Relaxed structures: Cs2CaMnF6

In Cs2CaMnF6, one F atom in 18 was replaced by O or Cl. All runs used one cell of 30 atoms, in which the atoms and the lattice relaxed.

Cs2CaMnF6 (Fm-3m), spin-polarized, relaxed in HSE06:
{"group": "Fm-3m", "cell": {"a": 8.889}, "sites": [["Ca", "4a", 0, 0, 0], ["Cs", "8c", 0.25, 0.25, 0.25], ["F", "24e", 0, 0, 0.257], ["Mn", "4b", 0, 0, 0.5]]}

Cs2CaMnF6 (Fm-3m), spin-polarized, relaxed in PBEsol:
{"group": "Fm-3m", "cell": {"a": 8.783}, "sites": [["Ca", "4a", 0, 0, 0], ["Cs", "8c", 0.25, 0.25, 0.25], ["F", "24e", 0, 0, 0.2571], ["Mn", "4b", 0, 0, 0.5]]}

Cs2CaMnF6 (Fm-3m), spin-polarized, relaxed in r2SCAN+rVV10:
{"group": "Fm-3m", "cell": {"a": 8.78}, "sites": [["Ca", "4a", 0, 0, 0], ["Cs", "8c", 0.25, 0.25, 0.25], ["F", "24e", 0, 0, 0.2571], ["Mn", "4b", 0, 0, 0.5]]}

O substituting for F in Cs2CaMnF6 (Fm-3m), 1 in 18, spin-polarized, relaxed in HSE06:
30
Lattice="0 -4.4421 -4.4421 0 -4.4421 4.4421 -13.1079 0 4.4421" pbc="T T T"
F -4.406 -4.442 -2.274
F -4.406 -6.716 0
Ca -12.954 -4.442 0
O -10.611 -4.442 0
Mn -8.882 -4.442 0
F -6.844 -4.442 0
Ca -4.422 -4.442 0
F -2.161 -4.442 0
Mn -0.004 -4.442 0
F -4.406 -2.168 0
F -8.718 -4.442 2.115
Cs -10.921 -6.663 2.221
Cs -6.57 -6.663 2.221
Cs -2.162 -6.663 2.221
Cs -10.921 -2.221 2.221
Cs -6.57 -2.221 2.221
Cs -2.162 -2.221 2.221
F -13.098 -4.442 2.287
F -4.406 -4.442 2.274
F -8.718 -6.769 4.442
F -13.098 -6.597 4.442
F -10.969 -4.442 4.442
Ca -8.74 -4.442 4.442
F -6.496 -4.442 4.442
Mn -4.345 -4.442 4.442
F -2.212 -4.442 4.442
F -13.098 -2.287 4.442
F -8.718 -2.115 4.442
F -13.098 -4.442 6.597
F -8.718 -4.442 6.769

O substituting for F in Cs2CaMnF6 (Fm-3m), 1 in 18, spin-polarized, relaxed in PBEsol:
30
Lattice="0 -4.3906 -4.3906 0 -4.3906 4.3906 -12.9507 0 4.3906" pbc="T T T"
F -4.351 -4.391 -2.249
F -4.351 -6.64 0
Ca -12.803 -4.391 0
O -10.494 -4.391 0
Mn -8.765 -4.391 0
F -6.744 -4.391 0
Ca -4.376 -4.391 0
F -2.139 -4.391 0
Mn -0.011 -4.391 0
F -4.351 -2.141 0
F -8.613 -4.391 2.098
Cs -10.791 -6.586 2.195
Cs -6.489 -6.586 2.195
Cs -2.14 -6.586 2.195
F -4.351 -4.391 2.249
Cs -10.791 -2.195 2.195
Cs -6.489 -2.195 2.195
Cs -2.14 -2.195 2.195
F -12.944 -4.391 2.26
F -8.613 -6.684 4.391
F -12.944 -6.521 4.391
F -10.843 -4.391 4.391
Ca -8.634 -4.391 4.391
F -6.412 -4.391 4.391
Mn -4.287 -4.391 4.391
F -2.181 -4.391 4.391
F -12.944 -2.26 4.391
F -8.613 -2.098 4.391
F -12.944 -4.391 6.521
F -8.613 -4.391 6.684

O substituting for F in Cs2CaMnF6 (Fm-3m), 1 in 18, spin-polarized, relaxed in r2SCAN:
30
Lattice="0 -4.415 -4.415 0 -4.415 4.415 -13.0327 0 4.415" pbc="T T T"
F -4.377 -4.415 -2.264
F -4.377 -6.679 0
Ca -12.886 -4.415 0
O -10.559 -4.415 0
Mn -8.824 -4.415 0
F -6.789 -4.415 0
Ca -4.404 -4.415 0
F -2.153 -4.415 0
Mn -0.011 -4.415 0
F -4.377 -2.151 0
F -8.665 -4.415 2.104
Cs -10.862 -6.622 2.207
Cs -6.528 -6.622 2.207
Cs -2.155 -6.622 2.207
Cs -10.862 -2.207 2.207
Cs -6.528 -2.207 2.207
Cs -2.155 -2.207 2.207
F -13.028 -4.415 2.275
F -4.377 -4.415 2.264
F -8.665 -6.726 4.415
F -13.028 -6.555 4.415
F -10.912 -4.415 4.415
Ca -8.689 -4.415 4.415
F -6.453 -4.415 4.415
Mn -4.315 -4.415 4.415
F -2.193 -4.415 4.415
F -13.028 -2.275 4.415
F -8.665 -2.104 4.415
F -13.028 -4.415 6.555
F -8.665 -4.415 6.726

O substituting for F in Cs2CaMnF6 (Fm-3m), 1 in 18, spin-polarized, relaxed in r2SCAN+rVV10:
30
Lattice="0 -4.3884 -4.3884 0 -4.3884 4.3884 -12.9597 0 4.3884" pbc="T T T"
F -4.352 -4.388 -2.25
F -4.352 -6.638 0
Ca -12.813 -4.388 0
O -10.506 -4.388 0
Mn -8.771 -4.388 0
F -6.746 -4.388 0
Ca -4.383 -4.388 0
F -2.145 -4.388 0
Mn -0.015 -4.388 0
F -4.352 -2.138 0
F -8.613 -4.388 2.092
Cs -10.803 -6.583 2.194
Cs -6.49 -6.583 2.194
Cs -2.144 -6.583 2.194
Cs -10.803 -2.194 2.194
Cs -6.49 -2.194 2.194
Cs -2.144 -2.194 2.194
F -12.958 -4.388 2.26
F -4.352 -4.388 2.25
F -8.613 -6.685 4.388
F -12.958 -6.516 4.388
F -10.851 -4.388 4.388
Ca -8.64 -4.388 4.388
F -6.415 -4.388 4.388
Mn -4.287 -4.388 4.388
F -2.176 -4.388 4.388
F -12.958 -2.26 4.388
F -8.613 -2.092 4.388
F -12.958 -4.388 6.516
F -8.613 -4.388 6.685

Cl substituting for F in Cs2CaMnF6 (Fm-3m), 1 in 18, spin-polarized, relaxed in HSE06:
30
Lattice="0 -4.4623 -4.4623 0 -4.4623 4.4623 -13.7568 0 4.4623" pbc="T T T"
F -4.584 -4.462 -2.293
F -0.124 -4.462 -2.163
F -4.584 -6.756 0
F -0.124 -6.625 0
Cl -11.374 -4.462 0
Mn -8.896 -4.462 0
F -6.814 -4.462 0
Ca -4.542 -4.462 0
F -2.258 -4.462 0
Mn -0.059 -4.462 0
F -0.124 -2.299 0
F -4.584 -2.169 0
Cs -11.492 -6.693 2.231
Cs -6.83 -6.693 2.231
Cs -2.365 -6.693 2.231
F -9.014 -4.462 2.174
F -0.124 -4.462 2.163
Cs -11.492 -2.231 2.231
Cs -6.83 -2.231 2.231
Cs -2.365 -2.231 2.231
F -4.584 -4.462 2.293
F -9.014 -6.751 4.462
F -11.531 -4.462 4.462
Ca -9.12 -4.462 4.462
F -6.791 -4.462 4.462
Mn -4.651 -4.462 4.462
F -2.495 -4.462 4.462
Ca -0.287 -4.462 4.462
F -9.014 -2.174 4.462
F -9.014 -4.462 6.751

Cl substituting for F in Cs2CaMnF6 (Fm-3m), 1 in 18, spin-polarized, relaxed in PBEsol:
30
Lattice="0 -4.4104 -4.4104 0 -4.4104 4.4104 -13.5537 0 4.4104" pbc="T T T"
F -4.516 -4.41 -2.266
F -0.109 -4.41 -2.139
F -4.516 -6.677 0
F -0.109 -6.55 0
Cl -11.192 -4.41 0
Mn -8.775 -4.41 0
F -6.716 -4.41 0
Ca -4.471 -4.41 0
F -2.212 -4.41 0
Mn -0.042 -4.41 0
F -0.109 -2.271 0
F -4.516 -2.144 0
F -8.889 -4.41 2.15
F -0.109 -4.41 2.139
Cs -11.329 -6.616 2.205
Cs -6.735 -6.616 2.205
Cs -2.327 -6.616 2.205
Cs -11.329 -2.205 2.205
Cs -6.735 -2.205 2.205
Cs -2.327 -2.205 2.205
F -4.516 -4.41 2.266
F -8.889 -6.671 4.41
F -11.363 -4.41 4.41
Ca -9 -4.41 4.41
F -6.701 -4.41 4.41
Mn -4.592 -4.41 4.41
F -2.462 -4.41 4.41
Ca -0.277 -4.41 4.41
F -8.889 -2.15 4.41
F -8.889 -4.41 6.671

Cl substituting for F in Cs2CaMnF6 (Fm-3m), 1 in 18, spin-polarized, relaxed in r2SCAN:
30
Lattice="0 -4.4384 -4.4384 0 -4.4384 4.4384 -13.6322 0 4.4384" pbc="T T T"
F -4.543 -4.438 -2.282
F -0.112 -4.438 -2.152
F -4.543 -6.72 0
F -0.112 -6.59 0
Cl -11.268 -4.438 0
Mn -8.82 -4.438 0
F -6.751 -4.438 0
Ca -4.494 -4.438 0
F -2.222 -4.438 0
Mn -0.041 -4.438 0
F -0.112 -2.286 0
F -4.543 -2.157 0
Cs -11.388 -6.658 2.219
Cs -6.77 -6.658 2.219
Cs -2.338 -6.658 2.219
F -8.942 -4.438 2.161
F -0.112 -4.438 2.152
Cs -11.388 -2.219 2.219
Cs -6.77 -2.219 2.219
Cs -2.338 -2.219 2.219
F -4.543 -4.438 2.282
F -8.942 -6.716 4.438
F -11.433 -4.438 4.438
Ca -9.052 -4.438 4.438
F -6.741 -4.438 4.438
Mn -4.618 -4.438 4.438
F -2.483 -4.438 4.438
Ca -0.285 -4.438 4.438
F -8.942 -2.161 4.438
F -8.942 -4.438 6.716

Cl substituting for F in Cs2CaMnF6 (Fm-3m), 1 in 18, spin-polarized, relaxed in r2SCAN+rVV10:
30
Lattice="0 -4.4126 -4.4126 0 -4.4126 4.4126 -13.5406 0 4.4126" pbc="T T T"
F -4.513 -4.413 -2.268
F -0.106 -4.413 -2.141
F -4.513 -6.68 0
F -0.106 -6.554 0
Cl -11.194 -4.413 0
Mn -8.762 -4.413 0
F -6.703 -4.413 0
Ca -4.459 -4.413 0
F -2.201 -4.413 0
Mn -0.032 -4.413 0
F -0.106 -2.272 0
F -4.513 -2.145 0
F -8.887 -4.413 2.149
F -0.106 -4.413 2.141
Cs -11.308 -6.619 2.206
Cs -6.725 -6.619 2.206
Cs -2.319 -6.619 2.206
Cs -11.308 -2.206 2.206
Cs -6.725 -2.206 2.206
Cs -2.319 -2.206 2.206
F -4.513 -4.413 2.268
F -8.887 -6.676 4.413
F -11.355 -4.413 4.413
Ca -9.001 -4.413 4.413
F -6.704 -4.413 4.413
Mn -4.593 -4.413 4.413
F -2.471 -4.413 4.413
Ca -0.284 -4.413 4.413
F -8.887 -2.149 4.413
F -8.887 -4.413 6.676
